Relaxed surfaces of Ga2Ti7O6 (C2/m)

Miller indices refer to the conventional cell with roughly a = 17.3 Å, b = 3.0 Å, c = 7.2 Å, beta = 105.9°. A slab's termination, or an adsorbate's site, needn't be the most stable one. Unless it was free, the lattice is the bulk crystal's, which may come from another functional.

A (20-1) slab (4 Ga, 12 O and 14 Ti atoms), relaxed in RPBE with the first 14 atoms held:
30
Lattice="3.0029 0 0 1.5015 9.7683 0 0 0 27.1106" pbc="T T F"
Ga 3.003 0.413 11.196
Ti 3.003 7.953 11.668
O 1.501 6.377 11.923
Ti 1.501 2.31 12.501
Ti 3.003 4.973 12.469
O 1.501 3.996 13.437
O 3.003 8.355 13.674
Ti 0 0 13.957
O 1.501 1.414 14.24
O 3.003 5.772 14.477
Ti 1.501 4.795 15.445
Ti 3.003 7.458 15.413
O 3.003 3.391 15.991
Ti 1.501 1.816 16.246
O 1.501 2.589 7.419
Ti 3.003 3.868 7.891
O 1.501 5.146 7.925
O 3.003 9.35 8.143
Ti 1.501 1.373 8.881
Ti 1.501 8.52 9.131
O 3.003 7.122 9.658
Ti 1.501 5.549 9.932
Ga 3.003 3.255 10.408
Ga 1.501 9.362 16.685
Ga 1.501 6.396 17.73
Ti 3.003 4.114 17.861
O 1.501 2.704 18.434
Ti 3.003 8.503 18.741
Ti 3.003 1.252 18.784
O 1.501 0.31 19.778

A (20-1) slab (4 Ga, 12 O and 14 Ti atoms), relaxed in RPBE with the first 15 atoms held:
30
Lattice="3.0029 0 0 1.5015 9.7683 0 0 0 27.1106" pbc="T T F"
O 1.501 2.589 6.169
Ti 3.003 3.868 6.641
O 1.501 5.146 6.675
O 3.003 9.35 6.893
Ti 1.501 1.373 7.631
Ti 1.501 8.52 7.881
O 3.003 7.122 8.408
Ti 1.501 5.549 8.682
Ga 3.003 3.255 9.158
Ga 3.003 0.413 9.946
Ti 3.003 7.953 10.418
O 1.501 6.377 10.673
Ti 3.003 4.973 11.219
Ti 1.501 2.31 11.251
O 1.501 3.996 12.187
O 3.003 8.333 12.45
Ti 1.501 9.748 12.669
O 1.501 1.396 12.983
O 3.003 5.794 13.231
Ti 1.501 4.814 14.157
Ti 3.003 7.452 14.223
O 3.003 3.359 14.638
Ti 1.501 1.84 14.954
Ga 1.501 9.39 15.42
Ti 3.003 4.074 16.545
Ga 1.501 6.358 16.499
O 1.501 2.695 17.151
Ti 3.003 1.252 17.513
Ti 3.003 8.492 17.459
O 1.501 0.304 18.496

A (20-1) slab (4 Ga, 12 O and 14 Ti atoms), relaxed in RPBE with the first 15 atoms held:
30
Lattice="3.0029 0 0 1.5015 9.7683 0 0 0 27.1106" pbc="T T F"
O 1.501 0.31 6.082
Ti 3.003 1.252 7.076
Ti 3.003 8.503 7.12
O 1.501 2.704 7.427
Ti 3.003 4.114 8
Ga 1.501 6.396 8.13
Ga 1.501 9.362 9.175
Ti 1.501 1.816 9.614
O 3.003 3.391 9.869
Ti 1.501 4.795 10.415
Ti 3.003 7.458 10.447
O 3.003 5.772 11.384
O 1.501 1.414 11.62
Ti 0 0 11.904
O 3.003 8.355 12.187
O 1.501 3.977 12.406
Ti 1.501 2.297 13.363
Ti 3.003 4.967 13.373
O 1.501 6.381 13.907
Ti 3.003 7.943 14.174
Ga 3.003 0.423 14.732
Ga 3.003 3.252 15.454
Ti 1.501 5.546 15.911
O 3.003 7.115 16.194
Ti 1.501 8.506 16.743
Ti 1.501 1.374 17.015
O 3.003 9.336 17.733
O 1.501 5.157 17.925
Ti 3.003 3.881 17.969
O 1.501 2.605 18.462

A (20-1) slab with H added as an adsorbate (8 Ga, 1 H, 24 O and 28 Ti atoms), relaxed in RPBE with the first 30 atoms held:
61
Lattice="6.0059 0 0 1.5015 9.7683 0 0 0 27.1106" pbc="T T F"
O 1.501 2.589 6.169
O 4.504 2.589 6.169
Ti 3.003 3.868 6.641
Ti 6.006 3.868 6.641
O 1.501 5.146 6.675
O 4.504 5.146 6.675
O 3.003 9.35 6.893
O 6.006 9.35 6.893
Ti 1.501 1.373 7.631
Ti 4.504 1.373 7.631
Ti 1.501 8.52 7.881
Ti 4.504 8.52 7.881
O 3.003 7.122 8.408
O 6.006 7.122 8.408
Ti 1.501 5.549 8.682
Ti 4.504 5.549 8.682
Ga 3.003 3.255 9.158
Ga 6.006 3.255 9.158
Ga 3.003 0.413 9.946
Ga 6.006 0.413 9.946
Ti 3.003 7.953 10.418
Ti 6.006 7.953 10.418
O 1.501 6.377 10.673
O 4.504 6.377 10.673
Ti 3.003 4.973 11.219
Ti 6.006 4.973 11.219
Ti 1.501 2.31 11.251
Ti 4.504 2.31 11.251
O 1.501 3.996 12.187
O 4.504 3.996 12.187
O 3.004 8.346 12.438
O 6.004 8.348 12.439
Ti 1.502 9.749 12.733
Ti 4.503 9.749 12.729
O 1.502 1.408 12.988
O 4.504 1.407 12.987
O 3.006 5.807 13.207
O 6.002 5.809 13.206
Ti 1.5 4.826 14.142
Ti 4.505 4.827 14.16
Ti 3.005 7.456 14.2
Ti 6.004 7.457 14.202
O 3.004 3.371 14.641
O 6.004 3.371 14.637
Ti 1.502 1.838 14.961
Ti 4.502 1.829 14.953
Ga 4.501 9.333 15.528
Ga 1.503 9.371 15.482
Ga 1.504 6.403 16.384
Ti 3.006 4.133 16.522
Ti 6.003 4.138 16.518
Ga 4.502 6.448 16.482
O 1.501 2.736 17.116
O 4.503 2.733 17.115
Ti 3 1.241 17.539
Ti 6.004 1.302 17.514
Ti 2.897 8.462 17.646
Ti 6.108 8.462 17.643
O 1.497 0.428 18.513
O 4.505 0.426 18.51
H 1.499 7.956 18.817

A (20-1) slab (4 Ga, 12 O and 14 Ti atoms), relaxed in r2SCAN with the first 11 atoms held:
30
Lattice="2.9639 0 0 1.4819 9.6105 0 0 0 26.9266" pbc="T T F"
Ti 2.964 7.828 11.596
O 1.482 6.277 11.852
Ti 1.482 2.271 12.405
Ti 2.964 4.891 12.395
O 1.482 3.928 13.352
O 2.964 8.222 13.575
Ti 0 0 13.851
O 1.482 1.389 14.128
O 2.964 5.682 14.351
Ti 1.482 4.72 15.308
Ti 2.964 7.339 15.298
O 1.482 2.573 7.379
Ti 2.964 3.821 7.854
O 1.482 5.092 7.914
O 2.964 9.185 8.089
Ti 1.482 1.353 8.818
Ti 1.482 8.367 9.062
O 2.964 7 9.626
Ti 1.482 5.451 9.896
Ga 2.964 3.199 10.341
Ga 2.964 0.421 11.056
O 2.964 3.289 15.777
Ti 1.482 1.785 16.079
Ga 1.482 9.218 16.533
Ga 1.482 6.307 17.55
Ti 2.964 4.063 17.64
O 1.482 2.655 18.195
Ti 2.964 1.236 18.588
Ti 2.964 8.362 18.559
O 1.482 0.327 19.572

A (40-1) slab (6 Ga, 18 O and 21 Ti atoms), relaxed in r2SCAN:
45
Lattice="2.9639 0 0 1.4819 14.6444 0 0 0 26.4626" pbc="T T F"
Ga 1.482 7.668 7.299
O 1.482 13.867 7.82
Ti 2.964 9.731 8.131
O 1.482 11.24 8.197
O 2.964 2.219 8.363
Ti 2.964 12.701 8.369
Ti 2.964 6.02 8.806
Ti 2.964 0.504 9.231
Ti 1.482 3.114 9.246
O 2.964 4.386 9.846
Ti 1.482 8.218 10.041
O 2.964 9.699 10.171
O 2.964 6.922 10.461
Ti 1.482 11.184 10.48
Ga 2.964 13.41 10.855
Ga 1.482 1.654 11.345
Ti 2.964 3.875 11.904
O 1.482 8.124 12.117
O 1.482 5.365 12.408
O 1.482 10.741 12.429
Ti 2.964 6.835 12.553
Ti 1.482 14.54 12.804
Ti 2.964 11.891 13.231
Ti 1.482 9.241 13.658
Ti 1.482 2.301 13.91
O 1.482 13.04 14.034
O 2.964 3.771 14.055
O 2.964 1.013 14.346
Ti 1.482 5.262 14.558
Ga 2.964 7.483 15.117
Ga 2.964 10.371 15.608
O 1.482 2.215 16.001
Ti 1.482 12.597 15.983
O 2.964 14.082 16.292
Ti 2.964 0.918 16.422
O 1.482 4.751 16.617
Ti 2.964 6.023 17.216
Ti 1.482 8.633 17.231
Ti 1.482 3.116 17.657
O 1.482 6.917 18.1
Ti 2.964 11.08 18.093
O 1.482 12.541 18.265
Ti 2.964 14.05 18.332
O 1.482 9.914 18.642
Ga 2.964 1.469 19.164

A (30-1) slab (10 Ga, 30 O and 35 Ti atoms), relaxed in r2SCAN with the first 30 atoms held:
75
Lattice="2.9639 0 0 0 23.6982 0 0 0 28.5034" pbc="T T F"
Ti 0 16.997 12.15
O 0 13.158 12.317
O 0 10.504 12.399
O 0 21.007 12.669
Ti 1.482 19.527 12.828
Ti 1.482 22.571 12.828
Ga 0 4.052 12.94
Ti 1.482 14.425 12.949
Ga 0 1.1 12.957
Ti 1.482 6.28 13.069
Ti 1.482 9.324 13.069
O 0 7.843 13.229
O 0 18.347 13.499
O 0 15.693 13.581
Ti 0 11.854 13.748
Ti 1.482 2.571 14.674
O 1.482 22.431 14.841
O 1.482 19.777 14.923
O 1.482 6.582 15.193
Ti 0 5.102 15.352
Ti 0 8.145 15.353
Ti 0 0 15.473
Ga 1.482 10.373 15.481
Ga 1.482 13.325 15.464
Ti 0 15.553 15.593
Ti 0 18.597 15.594
O 1.482 17.116 15.753
O 1.482 3.922 16.023
O 1.482 1.267 16.105
Ti 1.482 21.127 16.272
O 0 15.571 7.343
Ga 0 9.241 7.791
O 0 12.961 8.063
Ti 1.482 14.43 8.055
Ti 1.482 11.449 8.226
Ti 0 16.838 8.715
Ti 1.482 7.818 9.567
O 1.482 1.092 9.84
O 1.482 4.082 9.884
O 1.482 11.744 10.245
Ga 1.482 18.555 10.243
Ti 0 13.262 10.33
Ti 0 10.252 10.352
Ga 1.482 15.493 10.458
Ti 0 0.034 10.56
Ti 0 5.123 10.584
O 1.482 22.247 10.566
Ti 0 20.744 10.704
O 1.482 6.467 10.969
O 1.482 9.048 10.99
Ti 1.482 2.561 11.057
O 0 5.372 17.434
Ti 0 11.878 17.374
O 0 7.962 17.454
O 0 15.852 17.704
Ti 1.482 9.306 17.844
Ti 1.482 14.394 17.873
Ti 1.482 17.416 17.854
Ga 0 19.695 18.02
Ti 1.482 1.144 18.096
Ti 1.482 4.16 18.065
Ga 0 22.56 18.054
O 0 2.673 18.167
O 0 10.346 18.537
O 0 13.349 18.593
Ti 0 6.606 18.852
O 1.482 17.227 19.863
Ti 1.482 21.072 19.97
Ti 0 2.952 20.186
Ti 0 18.438 20.252
O 1.482 1.45 20.357
Ti 0 23.663 20.395
Ga 1.482 5.163 20.62
O 1.482 19.52 21.041
O 1.482 22.599 21.123

A (111) slab (8 Ga, 24 O and 28 Ti atoms), relaxed in r2SCAN:
60
Lattice="7.7985 0 0 -1.6167 8.5972 0 0 0 24.6531" pbc="T T F"
O 6.476 0.205 7.463
O 3.946 3.178 7.483
Ga 1.473 8.413 7.613
Ti 5.034 1.581 7.67
O 1.096 4.027 7.793
Ti 2.348 2.396 8.151
Ti -1.16 8.515 8.19
Ti 1.209 5.823 8.412
Ti 3.911 7.398 8.429
O 0.509 1.727 8.73
Ti -0.468 3.51 8.832
Ga 6.321 5.947 8.814
O 3.025 5.617 9.033
Ti 4.43 4.162 9.282
O 5.55 2.345 9.436
O 2.831 2.718 10.024
Ti 4.028 0.901 10.06
Ga 0.47 7.69 10.233
O 3.818 8.041 10.269
Ti 1.19 1.53 10.661
O 0.04 3.31 10.676
Ti 5.649 7.739 10.858
Ti 2.771 6.423 10.956
Ti 0.055 5.194 11.101
O 7.21 0.984 11.382
Ti 6.037 2.735 11.386
Ga 5.188 5.205 11.646
O 1.816 4.846 11.83
O 4.376 1.606 12.046
Ti 3.227 3.42 12.029
Ti 2.868 0.118 12.624
O 1.719 1.932 12.607
O 2.662 7.29 12.823
Ga -0.71 6.931 13.007
Ti 0.059 0.803 13.267
O 6.683 2.554 13.271
Ti 4.424 6.941 13.552
Ti 1.707 5.713 13.697
Ti 6.628 4.396 13.795
O 6.056 0.228 13.977
Ti 4.906 2.008 13.992
O 0.66 4.094 14.384
Ga 4.008 4.445 14.42
O 3.264 0.82 14.629
Ti 2.067 2.637 14.593
O 0.546 1.193 15.217
Ti 0.048 7.974 15.371
O 1.453 6.518 15.62
Ti 6.563 0.028 15.821
Ga 5.956 6.189 15.839
O 5.586 1.811 15.924
Ti 0.567 4.737 16.224
Ti 3.269 6.312 16.241
Ti 3.747 1.142 16.503
Ti 5.639 3.62 16.463
O 3.383 8.109 16.86
Ti 1.061 1.958 16.983
Ga 3.005 3.722 17.04
O 2.15 0.36 17.17
O -0.381 3.333 17.191
